Relaxed structures from a DFT study of F on O's site in Ga2O3 (C2/m)

They can include metastable forms and reference structures, such as a clean host or a free molecule. Learned potentials proposed many of the starting structures, and made any amorphous part.

A periodic cell (FGa68O101, charge +1), relaxed in HSE06:
170
Lattice="-3.3664 -4.563 -11.2802 -1.3865 -12.168 5.6401 -10.8923 6.084 -5.6401" pbc="T T T"
Ga -13.555 1.521 -15.262
O -13.106 -4.561 -13.478
O -13.104 -1.52 -13.482
O -13.103 1.52 -13.486
Ga -10.201 -3.045 -12.93
Ga -10.202 -0.001 -12.938
O -9.215 -4.57 -12.629
O -9.214 -1.522 -12.644
Ga -13.451 -6.077 -12.315
Ga -13.443 -3.037 -12.326
Ga -13.439 0 -12.327
O -5.408 -4.569 -11.652
O -11.543 -6.082 -11.631
O -11.55 -3.046 -11.636
O -11.546 -0.002 -11.642
O -7.451 -6.087 -10.952
O -13.61 -7.603 -10.911
O -13.611 -4.565 -10.913
O -7.465 -3.052 -10.914
O -13.6 -1.523 -10.917
Ga -11.701 -10.648 -10.237
Ga -11.734 -7.611 -10.234
Ga -5.555 -6.086 -10.245
Ga -11.734 -4.554 -10.232
Ga -5.576 -3.05 -10.237
Ga -11.708 -1.52 -10.232
Ga -11.712 1.517 -10.234
O -9.804 -7.62 -9.888
O -3.653 -6.083 -9.91
O -9.805 -4.549 -9.88
O -9.791 -1.526 -9.896
O -9.8 1.515 -9.907
Ga -8.872 -6.084 -9.819
Ga -8.791 -9.135 -9.605
Ga -8.791 -3.035 -9.602
Ga -8.808 -0.001 -9.618
O -12.041 -12.163 -9.075
O -12.044 -9.127 -9.075
O -5.93 -7.595 -9.081
O -12.041 -6.083 -9.074
O -5.93 -4.577 -9.081
O -12.05 -3.041 -9.071
O -5.921 -1.533 -9.071
O -12.048 -0.002 -9.073
O -12.035 3.043 -9.079
F -8.346 -6.084 -7.971
O -8.343 -12.182 -7.85
O -8.359 -9.123 -7.819
O -8.36 -3.045 -7.816
O -8.343 0.013 -7.844
Ga -5.457 -13.689 -7.299
Ga -5.458 -10.645 -7.3
Ga -11.584 -9.129 -7.303
Ga -5.451 -7.606 -7.311
Ga -11.592 -6.084 -7.301
Ga -5.449 -4.562 -7.312
Ga -11.587 -3.039 -7.3
Ga -5.455 -1.525 -7.297
Ga -11.592 0.001 -7.297
Ga -11.584 3.043 -7.301
O -4.471 -12.166 -7.009
O -10.595 -10.648 -7.006
O -4.471 -9.123 -7.008
O -10.573 -7.597 -7.036
O -4.468 -6.084 -7.011
O -10.575 -4.57 -7.033
O -4.467 -3.046 -7.008
O -10.598 -1.52 -7.003
O -10.6 1.521 -7.007
O -10.594 4.565 -7.016
Ga -8.689 -13.7 -6.686
Ga -8.683 -10.684 -6.689
Ga -2.544 -3.043 -6.692
Ga -8.686 -1.484 -6.684
Ga -8.689 1.53 -6.673
Ga -8.729 -7.716 -6.556
Ga -8.732 -4.451 -6.555
O -6.801 -13.695 -6.002
O -6.804 -10.641 -5.998
O -12.926 -9.12 -6.01
O -6.831 -7.58 -6.038
O -12.928 -6.084 -6.01
O -6.83 -4.585 -6.037
O -6.802 -1.528 -5.998
O -6.797 1.52 -5.994
O -8.849 -12.173 -5.276
O -8.871 -6.082 -5.345
O -2.704 -4.561 -5.28
O -2.705 -1.523 -5.283
O -8.851 0.006 -5.271
O -8.845 3.045 -5.269
O -8.856 -9.147 -5.234
O -8.858 -3.019 -5.233
Ga -6.963 -12.181 -4.586
Ga -6.949 -9.15 -4.567
Ga -13.096 -7.606 -4.599
Ga -6.938 -6.085 -4.612
Ga -6.947 -3.022 -4.574
Ga -6.957 0.013 -4.589
Ga -6.957 3.044 -4.586
O -5.051 -15.217 -4.269
O -5.053 -12.172 -4.27
O -5.046 -9.124 -4.276
O -11.17 -7.605 -4.291
O -5.038 -6.087 -4.285
O -11.172 -4.557 -4.29
O -5.043 -3.047 -4.275
O -11.193 -1.507 -4.264
O -5.044 -0.002 -4.267
O -11.189 1.528 -4.264
Ga -4.068 -13.693 -3.979
Ga -4.067 -10.652 -3.979
Ga -4.048 -7.608 -3.981
Ga -10.2 -6.081 -3.983
Ga -4.049 -4.568 -3.989
Ga -4.052 -1.522 -3.996
Ga -10.199 0.01 -3.974
Ga -10.192 3.043 -3.977
Ga -10.219 -9.135 -3.946
Ga -10.223 -3.025 -3.946
O -7.298 -7.599 -3.455
O -7.293 -4.566 -3.453
O -7.296 -10.66 -3.424
O -7.298 -1.511 -3.434
O -7.292 1.523 -3.425
O -3.599 -13.691 -2.208
O -3.602 -10.65 -2.208
O -9.731 -9.121 -2.19
O -3.599 -7.607 -2.207
O -9.729 -6.079 -2.216
O -3.598 -4.572 -2.213
O -9.734 -3.034 -2.188
O -3.592 -1.527 -2.223
O -3.595 1.52 -2.213
Ga -6.842 -7.604 -1.67
Ga -6.84 -4.563 -1.666
Ga -6.848 -1.518 -1.665
Ga -6.838 -10.651 -1.648
O -5.852 -12.174 -1.365
O -5.853 -9.124 -1.382
O -5.852 -6.083 -1.381
O -11.986 -4.56 -1.376
O -5.854 -3.038 -1.366
Ga -3.936 -12.171 -1.051
Ga -3.935 -9.129 -1.051
Ga -3.924 -3.053 -1.076
Ga -3.92 0 -1.076
Ga -10.07 -7.597 -1.039
Ga -3.938 -6.09 -1.048
Ga -10.075 -4.563 -1.043
O -2.038 -9.132 -0.368
O -8.18 -7.599 -0.366
O -2.048 -6.082 -0.363
O -8.182 -4.559 -0.365
O -2.042 -3.04 -0.37
O -4.095 -10.65 0.359
O -4.096 -7.609 0.359
O -10.232 -6.08 0.36
O -4.1 -4.557 0.362
Ga -2.207 -10.644 1.042
Ga -2.213 -7.599 1.047
Ga -2.209 -4.561 1.043
O -6.429 -9.128 1.365
O -6.42 -6.082 1.377
Ga -5.442 -10.648 1.651
Ga -5.441 -7.611 1.655
O -2.528 -12.167 2.198
O -2.535 -9.126 2.202
O -2.558 -6.077 2.207
Ga -2.078 -12.167 3.975

A periodic cell (FGa68O101, charge +1), relaxed in DD-r2SCAN (26.5% exact exchange):
170
Lattice="-3.3153 -4.5262 -11.2031 -1.3831 -12.0698 5.6015 -10.7797 6.0349 -5.6015" pbc="T T T"
Ga -13.396 1.509 -15.157
O -12.95 -4.525 -13.387
O -12.949 -1.508 -13.391
O -12.947 1.508 -13.394
Ga -10.089 0 -12.85
Ga -10.088 -3.02 -12.842
O -9.104 -1.51 -12.561
O -9.105 -4.533 -12.545
Ga -13.301 -6.029 -12.231
Ga -13.293 -3.013 -12.241
Ga -13.288 0 -12.243
O -5.335 -4.532 -11.567
O -11.418 -3.022 -11.553
O -11.415 -0.002 -11.559
O -11.412 -6.033 -11.548
O -7.365 -6.038 -10.878
O -13.466 -7.542 -10.84
O -13.467 -4.528 -10.842
O -7.379 -3.028 -10.843
O -13.455 -1.51 -10.846
Ga -11.576 -10.562 -10.167
Ga -11.607 -7.55 -10.165
Ga -5.489 -6.037 -10.174
Ga -11.607 -4.518 -10.162
Ga -5.508 -3.026 -10.167
Ga -11.582 -1.507 -10.163
Ga -11.586 1.505 -10.164
O -9.697 -7.558 -9.815
O -3.605 -6.034 -9.838
O -9.698 -4.513 -9.808
O -9.684 -1.513 -9.826
O -9.693 1.503 -9.836
Ga -8.767 -6.035 -9.744
Ga -8.704 -0.001 -9.553
Ga -8.687 -9.062 -9.54
Ga -8.687 -3.01 -9.537
O -11.921 -12.065 -9.012
O -11.924 -9.054 -9.013
O -5.869 -7.533 -9.016
O -11.921 -6.035 -9.013
O -5.87 -4.541 -9.016
O -11.929 -3.016 -9.008
O -5.858 -1.521 -9.009
O -11.927 -0.002 -9.011
O -11.914 3.019 -9.015
F -8.253 -6.035 -7.907
O -8.244 -12.083 -7.797
O -8.26 -9.047 -7.768
O -8.26 -3.022 -7.765
O -8.244 0.012 -7.791
Ga -5.399 -10.56 -7.25
Ga -11.468 -9.054 -7.254
Ga -5.389 -7.545 -7.26
Ga -11.479 -6.035 -7.252
Ga -5.388 -4.525 -7.261
Ga -11.471 -3.015 -7.251
Ga -11.467 3.018 -7.25
Ga -5.398 -13.578 -7.249
Ga -5.396 -1.512 -7.248
Ga -11.476 0.001 -7.248
O -4.414 -12.068 -6.964
O -10.481 -10.561 -6.961
O -4.413 -9.051 -6.963
O -10.461 -7.535 -6.991
O -4.41 -6.035 -6.965
O -10.463 -4.534 -6.989
O -4.41 -3.021 -6.962
O -10.485 -1.508 -6.958
O -10.486 1.508 -6.962
O -10.481 4.528 -6.97
Ga -8.594 -13.588 -6.64
Ga -8.589 -10.596 -6.642
Ga -2.506 -3.018 -6.645
Ga -8.592 -1.474 -6.638
Ga -8.594 1.517 -6.628
Ga -8.634 -7.65 -6.517
Ga -8.636 -4.42 -6.516
O -6.724 -13.585 -5.957
O -6.727 -10.555 -5.954
O -12.791 -9.046 -5.964
O -6.754 -7.518 -5.995
O -12.795 -6.035 -5.964
O -6.753 -4.549 -5.994
O -6.725 -1.516 -5.954
O -6.72 1.508 -5.95
O -8.779 -6.033 -5.312
O -8.76 -12.075 -5.243
O -8.766 -9.074 -5.204
O -2.672 -4.524 -5.248
O -8.768 -2.995 -5.203
O -2.673 -1.51 -5.25
O -8.762 0.006 -5.238
O -8.756 3.021 -5.237
Ga -6.892 -12.083 -4.555
Ga -12.966 -7.545 -4.567
Ga -6.868 -6.036 -4.58
Ga -6.886 0.012 -4.558
Ga -6.886 3.02 -4.555
Ga -6.879 -9.076 -4.538
Ga -6.877 -2.999 -4.545
O -11.059 -7.543 -4.259
O -4.986 -6.038 -4.253
O -11.061 -4.52 -4.258
O -4.999 -15.095 -4.236
O -5.001 -12.074 -4.238
O -4.994 -9.05 -4.245
O -4.991 -3.023 -4.244
O -11.082 -1.495 -4.232
O -4.992 -0.003 -4.235
O -11.08 1.516 -4.231
Ga -4.018 -13.583 -3.952
Ga -4.017 -10.565 -3.952
Ga -3.998 -7.546 -3.954
Ga -10.09 -6.031 -3.956
Ga -4 -4.531 -3.962
Ga -4.004 -1.51 -3.967
Ga -10.11 -9.061 -3.921
Ga -10.114 -3 -3.92
Ga -10.091 0.01 -3.946
Ga -10.084 3.019 -3.949
O -7.229 -10.573 -3.401
O -7.233 -7.538 -3.432
O -7.228 -4.53 -3.43
O -7.232 -1.5 -3.41
O -7.226 1.51 -3.401
O -3.553 -13.58 -2.194
O -3.556 -10.564 -2.194
O -9.628 -9.048 -2.176
O -3.553 -7.546 -2.192
O -9.626 -6.03 -2.201
O -3.553 -4.535 -2.199
O -9.63 -3.01 -2.175
O -3.549 -1.514 -2.206
O -3.55 1.508 -2.198
Ga -6.78 -7.542 -1.659
Ga -6.779 -4.526 -1.656
Ga -6.786 -1.506 -1.655
Ga -6.776 -10.565 -1.637
O -5.793 -12.076 -1.359
O -5.794 -9.051 -1.375
O -5.794 -6.034 -1.375
O -11.869 -4.523 -1.369
O -5.795 -3.013 -1.359
Ga -3.885 -3.028 -1.067
Ga -3.881 0.001 -1.067
Ga -3.896 -12.072 -1.043
Ga -3.895 -9.055 -1.043
Ga -9.971 -7.536 -1.032
Ga -3.898 -6.041 -1.041
Ga -9.977 -4.527 -1.035
O -2.016 -9.058 -0.362
O -8.1 -7.538 -0.36
O -2.026 -6.033 -0.357
O -8.102 -4.522 -0.359
O -2.021 -3.016 -0.363
O -4.06 -10.563 0.353
O -4.061 -7.547 0.353
O -10.139 -6.031 0.354
O -4.065 -4.52 0.355
Ga -2.189 -10.558 1.035
Ga -2.196 -7.538 1.039
Ga -2.193 -4.524 1.036
O -6.374 -9.055 1.359
O -6.365 -6.034 1.369
Ga -5.389 -10.562 1.64
Ga -5.388 -7.55 1.644
O -2.517 -12.069 2.184
O -2.523 -9.052 2.187
O -2.547 -6.027 2.192
Ga -2.07 -12.069 3.949

A periodic cell (FGa68O101, charge +1), relaxed in r2SCAN:
170
Lattice="-3.3555 -4.5596 -11.2827 -1.3864 -12.1589 5.6413 -10.8701 6.0794 -5.6413" pbc="T T T"
Ga -13.519 1.52 -15.262
O -13.059 -4.558 -13.481
O -13.057 -1.519 -13.485
O -13.055 1.519 -13.489
Ga -10.183 -3.042 -12.936
Ga -10.183 -0.001 -12.944
O -9.191 -1.521 -12.653
O -9.192 -4.567 -12.635
Ga -13.42 -6.073 -12.319
Ga -13.412 -3.035 -12.33
Ga -13.407 0 -12.331
O -11.515 -6.077 -11.627
O -5.391 -4.565 -11.647
O -11.521 -3.044 -11.633
O -11.517 -0.002 -11.638
O -7.436 -6.083 -10.958
O -13.585 -7.598 -10.92
O -13.586 -4.561 -10.922
O -7.45 -3.05 -10.923
O -13.574 -1.521 -10.926
Ga -11.678 -10.639 -10.238
Ga -11.71 -7.605 -10.236
Ga -5.543 -6.082 -10.245
Ga -11.711 -4.551 -10.233
Ga -5.563 -3.048 -10.238
Ga -11.684 -1.519 -10.234
Ga -11.688 1.516 -10.236
O -9.785 -7.615 -9.881
O -3.645 -6.079 -9.907
O -9.786 -4.546 -9.874
O -9.771 -1.525 -9.894
O -9.78 1.513 -9.904
Ga -8.85 -6.08 -9.816
Ga -8.765 -9.128 -9.606
Ga -8.766 -3.032 -9.602
Ga -8.783 -0.001 -9.618
O -12.034 -12.154 -9.077
O -12.037 -9.121 -9.077
O -5.935 -7.589 -9.082
O -12.034 -6.079 -9.076
O -5.936 -4.574 -9.081
O -12.042 -3.039 -9.073
O -5.924 -1.532 -9.073
O -12.04 -0.002 -9.076
O -12.027 3.041 -9.08
F -8.318 -6.08 -7.964
O -8.309 -12.172 -7.851
O -8.324 -9.114 -7.822
O -8.324 -3.044 -7.819
O -8.308 0.012 -7.845
Ga -5.45 -13.678 -7.303
Ga -5.45 -10.638 -7.305
Ga -11.566 -9.122 -7.308
Ga -5.441 -7.601 -7.315
Ga -11.576 -6.079 -7.306
Ga -5.439 -4.559 -7.315
Ga -11.569 -3.037 -7.305
Ga -5.447 -1.523 -7.302
Ga -11.573 0.001 -7.302
Ga -11.565 3.041 -7.305
O -4.458 -12.157 -7.017
O -10.571 -10.639 -7.013
O -4.457 -9.117 -7.015
O -10.551 -7.591 -7.044
O -4.454 -6.08 -7.017
O -10.553 -4.567 -7.041
O -4.454 -3.043 -7.014
O -10.575 -1.519 -7.009
O -10.576 1.52 -7.014
O -10.571 4.561 -7.022
Ga -8.67 -13.688 -6.688
Ga -8.664 -10.674 -6.69
Ga -2.535 -3.04 -6.694
Ga -8.667 -1.485 -6.685
Ga -8.669 1.528 -6.676
Ga -8.71 -7.705 -6.565
Ga -8.712 -4.453 -6.564
O -6.783 -13.685 -5.997
O -6.785 -10.634 -5.994
O -12.897 -9.114 -6.004
O -6.813 -7.574 -6.035
O -12.9 -6.08 -6.004
O -6.812 -4.581 -6.033
O -6.784 -1.526 -5.993
O -6.779 1.519 -5.99
O -8.855 -6.077 -5.351
O -8.835 -12.164 -5.283
O -2.7 -4.557 -5.287
O -2.701 -1.522 -5.29
O -8.837 0.006 -5.278
O -8.831 3.043 -5.276
O -8.841 -9.142 -5.243
O -8.843 -3.015 -5.242
Ga -6.951 -12.171 -4.587
Ga -6.938 -9.142 -4.569
Ga -13.072 -7.6 -4.598
Ga -6.927 -6.08 -4.612
Ga -6.935 -3.021 -4.576
Ga -6.944 0.012 -4.589
Ga -6.944 3.042 -4.587
O -5.043 -15.207 -4.264
O -5.045 -12.163 -4.266
O -5.038 -9.116 -4.274
O -11.15 -7.599 -4.288
O -5.03 -6.083 -4.281
O -11.152 -4.554 -4.286
O -5.035 -3.045 -4.271
O -11.173 -1.506 -4.26
O -5.036 -0.002 -4.262
O -11.17 1.527 -4.259
Ga -4.055 -13.683 -3.977
Ga -4.054 -10.643 -3.978
Ga -4.035 -7.602 -3.98
Ga -10.174 -6.076 -3.981
Ga -4.036 -4.565 -3.988
Ga -4.04 -1.521 -3.994
Ga -10.174 0.01 -3.972
Ga -10.167 3.041 -3.975
Ga -10.193 -9.128 -3.946
Ga -10.198 -3.022 -3.945
O -7.302 -7.593 -3.456
O -7.297 -4.563 -3.454
O -7.299 -10.651 -3.426
O -7.301 -1.511 -3.434
O -7.295 1.522 -3.426
O -3.574 -13.68 -2.209
O -3.577 -10.642 -2.209
O -9.695 -9.115 -2.191
O -3.574 -7.602 -2.207
O -9.693 -6.075 -2.216
O -3.574 -4.568 -2.214
O -9.697 -3.033 -2.19
O -3.569 -1.526 -2.222
O -3.571 1.519 -2.213
Ga -6.83 -10.643 -1.652
Ga -6.834 -7.598 -1.673
Ga -6.833 -4.559 -1.67
Ga -6.84 -1.517 -1.668
O -5.84 -12.165 -1.371
O -5.84 -9.117 -1.387
O -5.84 -6.079 -1.387
O -11.962 -4.556 -1.382
O -5.841 -3.036 -1.37
Ga -3.927 -12.161 -1.052
Ga -3.927 -9.122 -1.052
Ga -3.916 -3.051 -1.076
Ga -3.913 0.001 -1.077
Ga -10.05 -7.592 -1.04
Ga -3.93 -6.085 -1.049
Ga -10.056 -4.56 -1.044
O -2.032 -9.125 -0.362
O -8.162 -7.593 -0.36
O -2.041 -6.077 -0.358
O -8.164 -4.555 -0.359
O -2.036 -3.038 -0.363
O -4.091 -10.641 0.353
O -4.093 -7.603 0.353
O -10.218 -6.075 0.354
O -4.096 -4.554 0.355
Ga -2.205 -10.636 1.043
Ga -2.211 -7.593 1.048
Ga -2.208 -4.557 1.044
O -6.421 -9.121 1.371
O -6.412 -6.077 1.381
Ga -5.428 -10.64 1.654
Ga -5.427 -7.605 1.658
O -2.543 -12.158 2.199
O -2.549 -9.119 2.202
O -2.573 -6.072 2.207
Ga -2.081 -12.158 3.974
